Relaxed point defects in AlTaO4 (Cmmm)

Each is one defect in a periodic cell, named by the atoms that it adds and removes. Nearby atoms may have rearranged, and its site needn't be the most stable one. Unless it was free, the lattice is the bulk crystal's, which may come from another functional.

One O vacancy (Al13O51Ta13, charge +2), loosely relaxed in r2SCAN:
77
Lattice="-6.4966 6.3797 -2.9873 3.2483 3.1899 -8.9618 -3.2483 -9.5696 0" pbc="T T T"
Ta -3.263 -0.007 -10.459
O -3.225 1.975 -10.45
O -3.275 4.456 -10.454
Ta -3.25 6.394 -10.457
O -3.253 8.532 -10.461
O -3.233 -1.965 -10.444
Al -3.252 -3.177 -8.958
O -4.608 0.025 -8.971
O -1.952 0.019 -8.967
Al -0.011 0.112 -9.032
O 1.943 0.064 -8.969
O -5.208 3.108 -9.041
Al -3.235 3.156 -8.972
O -1.286 3.202 -8.975
O 1.363 3.231 -8.964
O -4.556 6.442 -8.973
O -1.953 6.429 -8.973
O -1.285 -3.263 -8.892
Al -6.496 -0.207 -8.767
O -3.28 -4.394 -7.476
Ta 0 -2.86 -7.472
O -3.232 -1.957 -7.475
O 0.01 -1.065 -7.481
Ta -3.259 0.013 -7.461
O -6.5 1.17 -7.478
O 0.002 1.268 -7.485
O -3.242 1.969 -7.475
Ta -6.501 3.138 -7.471
Ta 0.014 3.227 -7.478
O -3.268 4.371 -7.491
Ta -3.25 6.299 -7.453
O -6.503 -1.285 -7.353
O -1.287 -3.272 -6.054
O -1.889 -6.342 -5.979
O -5.191 -3.221 -5.971
Al -3.253 -3.182 -5.988
O -4.568 0.002 -5.969
O -1.934 0.025 -5.987
O -5.192 3.136 -6.002
Al -3.244 3.158 -5.963
O -1.291 3.195 -5.972
O -4.567 6.336 -5.981
Al -6.498 -0.045 -5.922
Al -0.005 0.113 -5.942
O 0.006 -1.257 -4.565
O -6.504 5.093 -4.613
Ta -3.242 -6.346 -4.486
O -3.247 -4.407 -4.48
Ta -6.496 -3.206 -4.484
O -3.228 -1.976 -4.502
Ta -3.249 -0.007 -4.485
O 0.014 1.236 -4.47
O -3.249 1.966 -4.476
Ta -6.497 3.111 -4.496
O -3.256 4.398 -4.479
O -6.5 -1.244 -4.449
O -6.522 1.182 -4.448
Al -6.496 6.176 -3.195
Al 0.003 -0.027 -3.053
O -4.546 -6.383 -2.976
O -1.938 -6.386 -2.962
O -7.858 -3.178 -2.982
O -5.2 -3.206 -2.984
Al -3.251 -3.192 -2.997
O -1.307 -3.244 -3.015
Al -6.491 -0.038 -2.965
O -4.554 0.014 -2.983
O -1.925 0.006 -3.004
O -5.2 3.232 -2.991
Al -3.245 3.194 -2.992
O -8.457 -0.074 -2.912
O -3.241 -8.39 -1.492
Ta -3.249 -6.42 -1.502
O -3.238 -1.952 -1.537
Ta -3.234 0.04 -1.515
O -3.247 1.989 -1.495
O -3.244 -4.432 -1.446

One Al vacancy (Al12O52Ta13, charge -3), loosely relaxed in r2SCAN:
77
Lattice="-6.4966 6.3797 -2.9873 3.2483 3.1899 -8.9618 -3.2483 -9.5696 0" pbc="T T T"
Ta -3.327 0.01 -10.49
Ta -3.259 6.452 -10.465
O -3.263 -1.972 -10.431
O -3.263 1.973 -10.441
O -3.25 4.416 -10.443
O -6.483 1.3 -10.157
O -3.238 8.253 -10.137
Al -3.24 -3.205 -8.962
O -1.31 -3.237 -8.96
O -1.916 0.002 -8.982
Al -0.004 -0.042 -8.974
O 1.935 0.041 -8.963
Al -3.227 3.221 -8.967
O -1.314 3.193 -8.966
O 1.264 3.19 -8.952
Al -6.488 -0.003 -8.882
O -4.531 -0.004 -8.911
O -5.163 3.245 -8.929
O -4.556 6.314 -8.92
O -1.898 6.305 -8.94
O -3.226 -4.411 -7.457
Ta 0.006 -3.276 -7.456
O -3.234 -1.975 -7.471
O -0.005 -1.225 -7.469
Ta -3.163 0.003 -7.479
O 0.007 1.21 -7.471
O -3.221 1.966 -7.474
Ta 0.058 3.182 -7.475
Ta -3.203 6.374 -7.481
O -6.49 -1.225 -7.4
O -6.486 1.217 -7.436
O -3.23 4.4 -7.438
O -5.17 -3.19 -5.962
Al -3.251 -3.186 -5.97
O -4.554 0.002 -6.005
Al 0.013 -0.032 -6.002
O -5.167 3.137 -6
Al -3.244 3.186 -5.979
O -1.326 3.19 -5.986
O -4.542 6.374 -6.007
O -1.952 -6.374 -5.942
O -1.329 -3.136 -5.948
Al -6.508 0.032 -5.947
O -1.94 -0.003 -5.943
Ta -3.291 -6.374 -4.468
O -3.264 -4.401 -4.511
Ta -6.552 -3.183 -4.472
Ta 0.001 -3.19 -4.482
O -3.273 -1.966 -4.475
O -6.502 -1.21 -4.478
O -0.008 -1.218 -4.513
Ta -3.332 -0.004 -4.468
O -6.49 1.223 -4.479
O -0.004 1.225 -4.55
O -3.261 1.975 -4.477
Ta -6.5 3.276 -4.489
O -3.269 4.411 -4.492
Al -0.005 0.003 -3.067
O -4.597 -6.305 -3.01
O -1.938 -6.314 -3.029
O -7.759 -3.191 -2.996
O -5.18 -3.193 -2.983
Al -3.267 -3.221 -2.982
O -1.331 -3.245 -3.019
O -8.431 -0.041 -2.986
Al -6.492 0.042 -2.974
O -4.579 -0.003 -2.967
O -1.964 0.003 -3.038
O -5.183 3.236 -2.988
Al -3.254 3.205 -2.987
O -3.257 -8.253 -1.812
O -0.011 -1.299 -1.792
Ta -3.237 -6.452 -1.486
O -3.245 -4.416 -1.506
O -3.231 -1.974 -1.507
Ta -3.167 -0.01 -1.46
O -3.231 1.971 -1.518

One Ta vacancy (Al13O52Ta12, charge -5), loosely relaxed in r2SCAN:
77
Lattice="-6.4966 6.3797 -2.9873 3.2483 3.1899 -8.9618 -3.2483 -9.5696 0" pbc="T T T"
O -3.901 2.341 -10.474
O -3.146 4.527 -10.532
O -3.318 8.374 -10.49
Ta -3.238 6.434 -10.331
Al -6.48 -0.009 -8.971
O 1.989 0.008 -8.964
O -1.388 3.067 -9.003
O 1.256 3.182 -8.963
Al 3.197 3.235 -8.982
Al -3.167 -3.236 -8.903
O -4.68 -0.053 -8.91
O -1.769 -0.001 -8.89
Al 0.049 -0.046 -8.944
Al -3.29 3.185 -8.924
O -4.527 6.346 -8.904
O -1.89 6.477 -8.938
O -1.223 -3.301 -8.683
O -5.165 3.297 -8.7
Ta -3.228 -0.02 -7.809
O -3.296 -4.449 -7.458
Ta 0.524 -3.318 -7.498
O -3.211 -1.986 -7.455
O -6.601 -1.217 -7.455
Ta -0.105 3.135 -7.513
O -3.175 4.424 -7.468
O 0.002 -5.169 -7.434
O 0.171 -1.302 -7.435
O -6.592 1.222 -7.431
O 0.069 1.18 -7.436
O -3.257 1.958 -7.449
Ta -3.227 6.395 -7.26
O -1.928 -6.389 -6.069
Al -3.209 -3.195 -6.001
O -1.252 -3.211 -6.034
Al 0.016 -0.06 -5.979
O -4.613 -0.038 -6.012
O -1.908 0.004 -6.001
O -5.193 3.227 -5.97
Al -3.25 3.189 -5.975
O -1.306 3.151 -5.981
O -5.135 -3.154 -5.939
Al -6.538 0.004 -5.95
O -4.592 6.374 -5.95
Ta -3.274 -0.016 -4.692
Ta -3.055 -6.398 -4.47
O -3.157 -4.413 -4.521
Ta -0.196 -3.173 -4.489
O -3.147 -1.974 -4.497
O -6.536 -1.206 -4.497
O 0.067 1.202 -4.524
O -6.452 1.258 -4.494
O -3.324 1.954 -4.483
O -3.242 4.42 -4.502
O -0.07 -1.203 -4.439
Ta -6.396 3.243 -4.44
Ta -6.52 -3.171 -4.14
O -4.585 -6.489 -3.25
O -8.526 0.11 -3.269
O -7.978 -3.19 -3.059
Al -3.268 -3.182 -2.98
O -5.068 -3.138 -3.04
O -4.61 -0.099 -3.013
Al -6.582 0.045 -3.049
O -1.972 0.032 -3.048
Al -0.019 0.059 -2.984
Al -3.21 3.192 -3.025
O -1.999 -6.36 -2.929
O -1.325 -3.182 -2.894
O -5.113 3.312 -2.949
Ta -3.262 -0.056 -1.62
O -3.423 -8.269 -1.528
Ta -3.773 -6.252 -1.468
O -5.846 -5.533 -1.475
O -3.253 -4.401 -1.53
O -3.183 -1.996 -1.462
O -0.072 -1.181 -1.528
O -3.353 1.852 -1.423

One Ta vacancy (Al13O52Ta12, charge -4, atomic moments summing to 0.9 μB), loosely relaxed in r2SCAN:
77
Lattice="-6.4966 6.3797 -2.9873 3.2483 3.1899 -8.9618 -3.2483 -9.5696 0" pbc="T T T"
O -3.847 2.325 -10.479
O -3.199 4.472 -10.495
O -3.319 8.366 -10.479
Ta -3.254 6.44 -10.342
Al -6.478 0.002 -8.964
O 1.981 -0.006 -8.96
O -1.37 3.109 -9.015
O 1.264 3.197 -8.966
O -1.896 6.454 -8.952
Al -3.196 -3.229 -8.861
O -4.676 -0.037 -8.918
O -1.779 -0.012 -8.908
Al 0.04 -0.05 -8.943
Al -3.276 3.207 -8.899
O -4.533 6.346 -8.91
O -1.231 -3.285 -8.7
O -5.169 3.281 -8.717
Ta -3.231 -0.011 -7.81
Ta 0.482 -3.293 -7.494
O -3.224 -1.98 -7.451
O -6.594 -1.217 -7.46
O -3.241 1.966 -7.458
Ta -0.1 3.139 -7.502
O -3.182 4.426 -7.459
O 0.013 -5.162 -7.438
O -3.293 -4.444 -7.45
O 0.155 -1.295 -7.437
O -6.597 1.221 -7.432
O 0.06 1.185 -7.448
Ta -3.23 6.398 -7.259
O -1.925 -6.386 -6.071
Al -3.217 -3.192 -5.992
O -1.252 -3.205 -6.041
Al 0.011 -0.053 -5.976
Al -6.531 0.001 -5.957
O -4.608 -0.031 -6.014
O -1.907 0.002 -6.003
O -5.198 3.22 -5.974
Al -3.251 3.19 -5.978
O -1.302 3.158 -5.977
O -5.14 -3.16 -5.937
O -4.593 6.376 -5.948
Ta -3.27 -0.02 -4.694
Ta -3.056 -6.398 -4.472
O -3.153 -4.414 -4.519
Ta -0.196 -3.175 -4.49
O -3.156 -1.974 -4.489
O -6.521 -1.211 -4.497
O 0.063 1.205 -4.523
O -6.455 1.252 -4.498
O -3.316 1.952 -4.497
O -3.257 4.414 -4.498
O -0.068 -1.207 -4.441
Ta -6.401 3.238 -4.45
Ta -6.519 -3.177 -4.141
O -8.516 0.093 -3.254
O -4.58 -6.471 -3.23
Al -6.553 0.038 -3.079
Al -3.226 3.172 -3.063
O -7.969 -3.184 -3.045
O -5.074 -3.158 -3.03
Al -3.271 -3.194 -2.988
O -4.6 -0.071 -2.996
O -1.967 0.035 -3.04
Al -0.013 0.049 -2.988
O -1.999 -6.368 -2.922
O -1.329 -3.187 -2.893
O -5.129 3.274 -2.94
Ta -3.244 -0.063 -1.605
O -3.404 -8.279 -1.527
Ta -3.723 -6.284 -1.467
O -5.91 -5.517 -1.472
O -3.269 -4.41 -1.526
O -3.182 -1.986 -1.473
O -0.066 -1.187 -1.517
O -3.289 1.921 -1.459
Al -3.29 -9.523 -0.02

One interstitial O atom (Al13O53Ta13, charge -2), loosely relaxed in r2SCAN:
79
Lattice="-6.4966 6.3797 -2.9873 3.2483 3.1899 -8.9618 -3.2483 -9.5696 0" pbc="T T T"
O -5.236 3.218 -11.856
O -3.163 -1.969 -10.474
Ta -3.111 0.031 -10.459
O -3.239 1.989 -10.46
O -3.266 4.408 -10.461
O -3.293 8.371 -10.457
Ta -3.342 6.364 -10.418
O -1.238 -3.57 -9.248
Al -3.129 -3.21 -9.052
O -1.851 6.354 -9.122
O -4.521 -0.075 -8.969
Al -6.488 0.036 -8.983
Al 0.025 0.022 -8.958
O 1.936 0.039 -9.009
O -1.892 0.139 -8.957
O -5.273 3.202 -9.034
O 1.332 3.208 -9.018
Al 0.002 -6.341 -8.93
Al -3.298 3.155 -8.936
O -1.278 3.175 -8.945
O -4.442 6.405 -8.86
O -2.126 -2.005 -7.901
O -3.235 -4.362 -7.469
Ta -0.394 -3.047 -7.529
O -6.547 -1.207 -7.479
Ta -3.255 -0.306 -7.486
O -6.448 1.203 -7.465
O -3.284 1.885 -7.483
Ta -6.411 3.16 -7.517
Ta 0.087 3.198 -7.485
O -3.173 4.418 -7.501
O -0.09 -5.093 -7.444
O 0.184 -1.168 -7.436
O 0.083 1.238 -7.442
Ta -2.829 6.483 -7.423
O -4.206 -2.05 -7.134
O -4.489 6.361 -6.116
O -1.946 -6.347 -5.957
O -1.909 -0.074 -5.994
Al -6.469 -0.003 -5.978
Al -3.233 3.141 -6.049
O -5.157 3.16 -5.972
O -1.303 3.2 -6.022
Al -3.359 -3.228 -5.853
Al 0.118 -0.004 -5.94
O -4.543 0.07 -5.913
O -1.396 -3.213 -5.833
O -5.249 -3.455 -5.69
Ta -3.338 -6.399 -4.474
Ta -6.767 -3.248 -4.489
O -6.581 -1.24 -4.476
O 0.032 -1.232 -4.476
Ta -3.184 0.017 -4.521
O -6.548 1.196 -4.471
O -0.014 1.204 -4.502
O -3.172 1.969 -4.48
Ta -6.458 3.188 -4.487
O -6.409 5.161 -4.49
O -3.254 -4.439 -4.417
O -3.262 -1.969 -4.435
O -3.35 4.367 -4.436
O -1.9 -6.386 -3.092
O -4.524 -6.42 -2.964
O -5.215 -3.187 -3.024
Al -3.232 -3.203 -2.975
O -1.287 -3.192 -2.974
Al -6.53 -0.002 -2.967
O -4.566 -0.001 -3.026
O -1.915 -0.013 -2.958
Al 0.052 -0.028 -3.026
O -5.201 3.157 -2.973
Al -3.255 3.187 -2.983
O -7.838 -3.2 -2.848
O -3.022 -8.418 -1.56
O -3.273 1.939 -1.552
Ta -3.028 -6.423 -1.498
O -3.242 -4.438 -1.468
O -3.258 -1.984 -1.505
Ta -3.313 -0.006 -1.529

One interstitial O atom (Al13O53Ta13, charge -1, atomic moments summing to 0.9 μB), loosely relaxed in r2SCAN:
79
Lattice="-6.4966 6.3797 -2.9873 3.2483 3.1899 -8.9618 -3.2483 -9.5696 0" pbc="T T T"
O -5.219 3.2 -11.844
O -3.175 -1.979 -10.522
Ta -3.105 0.009 -10.477
O -3.239 1.98 -10.459
O -3.248 4.408 -10.452
O -3.281 8.364 -10.455
Ta -3.308 6.373 -10.441
O -1.231 -3.49 -9.217
Al -3.14 -3.24 -9.12
O -1.838 6.382 -9.08
O -4.519 -0.076 -8.967
Al -6.483 0.013 -8.975
Al 0.022 0.015 -8.956
O 1.934 0.022 -8.982
O -1.887 0.159 -8.969
O -5.272 3.19 -9.038
Al -3.292 3.169 -8.964
O 1.335 3.213 -9.009
Al 0.003 -6.359 -8.943
O -1.282 3.177 -8.943
O -4.452 6.38 -8.888
O -2.349 -1.965 -7.96
O -3.229 -4.357 -7.471
Ta -0.361 -3.122 -7.516
O -6.47 -1.238 -7.463
O 0.074 -1.208 -7.463
Ta -3.262 -0.134 -7.478
O -6.454 1.198 -7.478
O -3.282 1.913 -7.483
Ta -6.406 3.162 -7.501
Ta 0.094 3.2 -7.482
O -3.201 4.407 -7.504
O -0.073 -5.113 -7.442
O 0.078 1.23 -7.443
Ta -2.891 6.415 -7.439
O -4.049 -1.963 -6.989
O -4.511 6.354 -6.108
O -1.935 -6.365 -5.956
O -1.916 -0.067 -5.995
Al -6.465 0 -5.975
Al 0.101 -0.017 -5.953
O -5.158 3.154 -5.967
Al -3.234 3.162 -6.019
O -1.302 3.205 -6.027
O -1.391 -3.195 -5.858
O -4.559 0.128 -5.897
Al -3.333 -3.242 -5.811
O -5.256 -3.422 -5.735
Ta -3.346 -6.417 -4.476
Ta -6.766 -3.232 -4.481
O -6.572 -1.242 -4.48
O 0.027 -1.239 -4.483
Ta -3.19 -0.001 -4.508
O -6.566 1.194 -4.463
O -0.014 1.193 -4.508
O -3.158 1.967 -4.484
Ta -6.479 3.18 -4.488
O -3.33 4.375 -4.46
O -6.427 5.152 -4.486
O -3.253 -4.445 -4.412
O -3.253 -1.976 -4.399
O -1.888 -6.403 -3.103
O -4.505 -6.424 -2.955
O -5.21 -3.188 -3.032
Al -3.229 -3.212 -2.964
O -1.283 -3.203 -2.982
Al -6.52 -0.007 -2.962
O -4.564 -0.002 -3.016
O -1.917 -0.012 -2.958
Al 0.031 -0.029 -3.022
O -5.195 3.153 -2.987
Al -3.242 3.181 -3.011
O -7.84 -3.2 -2.861
O -3.265 1.937 -1.567
O -3.053 -8.405 -1.548
Ta -2.993 -6.415 -1.501
O -3.233 -4.44 -1.47
O -3.241 -1.988 -1.498
Ta -3.309 -0.024 -1.518

One interstitial Al atom (Al14O52Ta13, charge +3), loosely relaxed in r2SCAN:
79
Lattice="-6.4966 6.3797 -2.9873 3.2483 3.1899 -8.9618 -3.2483 -9.5696 0" pbc="T T T"
Ta -3.223 0.036 -10.454
O -3.339 2.005 -10.475
O -3.651 4.374 -10.462
Ta -3.388 6.442 -10.489
O -3.232 -1.939 -10.441
O -6.394 1.247 -10.441
O -3.271 8.384 -10.444
O -1.385 3.302 -9.17
Al -3.41 -3.12 -9.005
O -1.89 0.026 -8.997
Al 0.026 0.022 -9.045
O 1.923 0.033 -9.028
Al -3.253 3.212 -8.966
O -2.015 6.365 -9.015
Al -6.351 -0.028 -8.925
O -4.493 0.056 -8.912
O -4.615 6.396 -8.935
O -5.121 3.119 -8.757
O 1.232 3.387 -8.756
O -1.183 -3.353 -8.738
Al -1.629 -4.764 -7.472
O -3.361 -4.395 -7.489
Ta 0.595 -2.971 -7.49
O -3.234 -1.964 -7.487
O -6.526 -1.209 -7.49
O 0.048 -1.185 -7.467
O -6.622 1.192 -7.486
O -0.057 1.227 -7.476
O -2.854 2.05 -7.47
Ta -0.597 3.014 -7.452
O -3.166 4.416 -7.455
Ta -3.292 6.384 -7.474
Ta -3.117 -0.021 -7.445
O -2.064 -6.175 -6.2
O -1.243 -3.345 -6.185
O -4.538 0.078 -6.079
O -5.209 3.168 -6.078
O -5.209 -3.174 -5.987
Al -6.513 0.009 -5.976
O -4.576 6.39 -5.975
Al -3.349 -3.108 -5.941
O -1.932 0.008 -5.917
Al -0.035 0.021 -5.899
Al -3.299 3.232 -5.927
O -1.389 3.259 -5.768
Ta -3.056 -6.323 -4.486
O -3.163 -4.346 -4.49
Ta -6.496 -3.17 -4.485
Ta -0.21 -3.209 -4.508
O -3.245 -1.93 -4.493
O -6.398 -1.205 -4.513
O -0.066 -1.245 -4.497
Ta -3.396 0.054 -4.457
O -6.412 1.229 -4.494
O 0.062 1.273 -4.505
O -3.341 2.002 -4.474
Ta -6.359 3.178 -4.514
O -3.352 4.437 -4.455
O -6.51 5.162 -4.476
O -8.362 -0.028 -3.204
O -4.543 -6.328 -3.086
O -1.943 0.051 -3.07
O -7.791 -3.163 -2.985
O -5.178 -3.159 -2.989
Al -3.25 -3.161 -2.971
Al -6.454 -0.001 -3.041
Al -0.008 0.014 -3.011
Al -3.239 3.222 -2.993
Al -6.401 6.337 -3.028
O -1.961 -6.39 -2.896
O -1.314 -3.199 -2.911
O -4.544 0.063 -2.889
O -5.216 3.153 -2.892
O -3.345 -8.374 -1.49
Ta -3.45 -6.395 -1.498
O -3.319 -4.42 -1.478
O -3.191 -1.902 -1.484
Ta -3.047 0.062 -1.474
O -3.132 2.04 -1.481

One interstitial Ta atom (Al13O52Ta14, charge +5), loosely relaxed in r2SCAN:
79
Lattice="-6.4966 6.3797 -2.9873 3.2483 3.1899 -8.9618 -3.2483 -9.5696 0" pbc="T T T"
O -3.458 8.339 -10.642
O -3.157 -1.917 -10.478
O -3.277 1.982 -10.451
O -3.203 4.379 -10.488
Ta -3.121 0.034 -10.413
Ta -3.061 6.249 -10.407
O -6.437 1.272 -10.325
O 1.997 -0.102 -8.962
O -4.589 -0.028 -9.027
O -1.356 3.222 -8.98
O 1.284 3.384 -8.953
O -4.526 6.373 -9.047
O -1.281 -3.189 -8.941
Al -3.221 -3.066 -8.946
Al -0.165 -0.05 -8.95
Al -6.54 0.052 -8.871
O -1.954 0.085 -8.903
Al 1.604 1.622 -8.936
Al -3.283 3.179 -8.93
O -5.184 3.279 -8.946
O -1.911 6.482 -8.926
O 0.226 1.331 -7.649
O -3.26 -4.308 -7.488
Ta 0.073 -3.025 -7.451
O -3.191 -1.887 -7.469
O -6.562 -1.181 -7.473
O -0.019 -1.131 -7.467
Ta -3.42 0.057 -7.458
O -3.286 2.011 -7.458
O -3.199 4.456 -7.483
Ta -3.398 6.402 -7.456
O -6.476 1.266 -7.423
Ta -0.191 3.398 -7.428
O -1.954 -6.287 -6.053
O -5.14 -3.111 -6.076
O -1.905 0.121 -6.055
O -1.282 -3.159 -6.013
Al -3.199 -3.081 -5.987
Al -6.488 -0.027 -5.957
Al 0.041 0.098 -6.006
Al -3.241 3.234 -5.971
O -5.16 3.284 -5.996
O -4.552 0.007 -5.905
O -1.314 3.212 -5.918
O -4.539 6.352 -5.903
Ta -3.1 -6.31 -4.48
O -3.22 -4.346 -4.498
Ta -6.226 -3.172 -4.524
Ta -0.065 -3.143 -4.479
O -3.149 -1.91 -4.475
O -6.5 -1.235 -4.489
O -0.022 -1.162 -4.497
Ta -3.075 0.067 -4.522
O 0.084 1.278 -4.541
O -3.266 2.016 -4.47
Ta -6.329 3.046 -4.503
O -3.183 4.466 -4.48
O -6.461 1.186 -4.45
Al -0.002 0.07 -3.103
O -4.52 -6.349 -3.026
O -7.675 -3.175 -3.016
Al -3.142 -3.104 -3.018
Ta -9.532 -2.877 -3.009
Al -6.504 -0.082 -3.007
O -8.452 -0.045 -3.012
O -4.559 -0.017 -3.039
O -5.113 3.249 -2.987
Al -3.181 3.267 -3.023
O -1.922 -6.284 -2.926
O -1.257 -3.17 -2.917
O -5.064 -3.074 -2.946
O -1.928 0.089 -2.936
O -3.208 -8.289 -1.651
Ta -3.401 0.176 -1.571
Ta -3.325 -6.203 -1.514
O -3.291 -4.306 -1.497
O -3.278 2.062 -1.474
O -3.011 -1.856 -1.291
O -0.207 -1.232 -1.29

O in place of one Al atom (Al12O53Ta13, charge -1), loosely relaxed in r2SCAN:
78
Lattice="-6.4966 6.3797 -2.9873 3.2483 3.1899 -8.9618 -3.2483 -9.5696 0" pbc="T T T"
Ta -3.306 -0.022 -10.511
Ta -3.212 6.445 -10.461
O -3.275 -1.985 -10.433
O -3.239 1.959 -10.411
O -3.206 4.396 -10.446
O -3.212 8.224 -10.063
O 1.34 3.177 -9.105
Al -3.248 -3.217 -8.967
O -1.313 -3.233 -8.986
O -1.917 -0.004 -8.97
Al -0.008 -0.036 -8.974
O 1.942 0.011 -8.955
Al -6.476 0.01 -8.859
O -4.537 0.003 -8.927
Al -3.248 3.217 -8.946
O -1.277 3.201 -8.925
O -5.173 3.263 -8.928
O -4.555 6.285 -8.934
O -1.902 6.276 -8.912
O -3.166 -4.428 -7.49
Ta -0.04 -3.273 -7.475
O -3.234 -1.981 -7.468
O -0.009 -1.228 -7.468
Ta -3.203 -0.003 -7.517
O 0.061 1.22 -7.505
Ta -6.469 3.216 -7.488
Ta -3.234 6.356 -7.479
O -6.495 -1.233 -7.396
O -6.449 1.246 -7.383
O -3.255 1.971 -7.45
Ta 0.078 3.174 -7.429
O -3.244 4.389 -7.428
O -0.004 -5.076 -7.159
O -5.167 -3.197 -5.977
Al -3.253 -3.177 -5.979
Al -6.482 -0.045 -5.972
O -4.548 -0.006 -5.98
O -1.908 0.005 -5.988
Al 0.042 -0.027 -6.024
Al -3.241 3.192 -5.971
O -1.278 3.197 -6.031
O -4.568 6.337 -5.985
O -1.923 -6.362 -5.94
O -1.321 -3.119 -5.911
O -5.213 3.248 -5.898
O -0.002 1.249 -4.592
O -3.257 -4.387 -4.523
Ta -6.528 -3.198 -4.488
O -3.251 -1.96 -4.468
O -6.521 -1.224 -4.477
O -0.025 -1.193 -4.45
Ta -3.211 -0.007 -4.538
O -6.521 1.163 -4.453
O -3.25 1.978 -4.492
Ta -6.56 3.023 -4.489
O -3.228 4.405 -4.495
Ta -3.271 -6.34 -4.439
O -4.607 -0.015 -3.053
Al -0.024 0.102 -3.121
O -4.585 -6.292 -3.009
O -1.915 -6.279 -3.041
O -7.74 -3.202 -3.004
O -5.168 -3.194 -2.983
Al -3.269 -3.195 -2.986
O -1.322 -3.199 -2.982
O -8.43 -0.048 -2.961
O -1.99 0.043 -2.997
Al -3.247 3.2 -3.004
O -5.204 3.259 -3.045
Al -6.522 -0.051 -2.926
O -3.216 -8.203 -1.862
O -0.239 -1.162 -1.604
Ta -3.392 -0.003 -1.556
Ta -3.217 -6.42 -1.476
O -3.217 -4.398 -1.515
O -3.26 -1.957 -1.502
O -3.281 1.968 -1.525
O -0.443 -0.591 -0.376

O in place of one Al atom (Al12O53Ta13, charge -3), loosely relaxed in r2SCAN:
78
Lattice="-6.4966 6.3797 -2.9873 3.2483 3.1899 -8.9618 -3.2483 -9.5696 0" pbc="T T T"
O -5.89 1.389 -11.021
Ta -3.405 -0.002 -10.52
O -3.247 1.961 -10.484
Ta -3.242 6.438 -10.476
O -3.279 -1.98 -10.432
O -3.225 4.41 -10.432
O -3.234 8.243 -10.127
Al -3.238 -3.216 -8.977
O -1.315 -3.231 -8.972
O -1.954 -0.017 -9.015
Al -0.021 -0.04 -9.022
O 1.943 0.028 -8.973
O -5.183 3.154 -8.972
Al -3.204 3.18 -8.99
O -1.299 3.17 -8.964
O 1.268 3.159 -8.984
O -4.572 6.304 -8.953
O -4.587 0.018 -8.929
O -1.904 6.289 -8.941
Al -6.531 -0.109 -8.781
O -3.211 -4.437 -7.47
Ta 0.007 -3.211 -7.469
O -3.248 -1.991 -7.495
O -0.01 -1.233 -7.509
Ta -3.175 -0.019 -7.5
O 0.001 1.186 -7.501
O -3.227 1.943 -7.496
Ta 0.111 3.164 -7.468
O -3.254 4.362 -7.474
Ta -3.24 6.316 -7.499
O -6.502 -1.271 -7.362
O -6.507 1.188 -7.427
O -0.427 -5.16 -7.054
O -5.156 -3.231 -6.018
Al -3.251 -3.204 -5.991
O -4.559 -0.023 -6.019
O -1.946 -0.028 -5.976
Al -0.005 -0.026 -6.014
O -5.172 3.13 -6.025
Al -3.241 3.155 -6.003
O -1.323 3.165 -6.028
O -4.535 6.335 -6.014
O -1.98 -6.476 -5.89
O -1.344 -3.098 -5.947
Al -6.524 0.01 -5.937
O -0.039 1.197 -4.555
Ta -3.359 -6.395 -4.457
O -3.281 -4.422 -4.535
Ta -6.48 -3.212 -4.498
Ta -0.022 -3.212 -4.484
O -3.293 -1.987 -4.492
O -6.527 -1.232 -4.481
O 0.01 -1.241 -4.542
Ta -3.335 -0.022 -4.481
O -6.451 1.222 -4.511
O -3.258 1.952 -4.499
Ta -6.5 3.265 -4.502
O -3.221 4.371 -4.538
O -1.957 -6.313 -3.056
O -7.721 -3.385 -3.088
O -1.971 -0.019 -3.052
Al -0.004 -0.008 -3.078
O -8.38 0.186 -3.058
O -4.617 -6.323 -2.991
O -1.341 -3.26 -3.037
O -5.185 -3.192 -2.988
Al -3.285 -3.232 -2.997
O -4.584 -0.01 -2.991
Al -6.493 0.052 -2.992
O -5.179 3.234 -3.007
Al -3.255 3.197 -3.001
O -3.233 -8.251 -1.842
O -0.025 -1.315 -1.815
Ta -3.201 -6.456 -1.468
O -3.276 -4.413 -1.543
O -3.237 -1.982 -1.528
Ta -3.185 -0.018 -1.469
O -3.244 1.959 -1.529
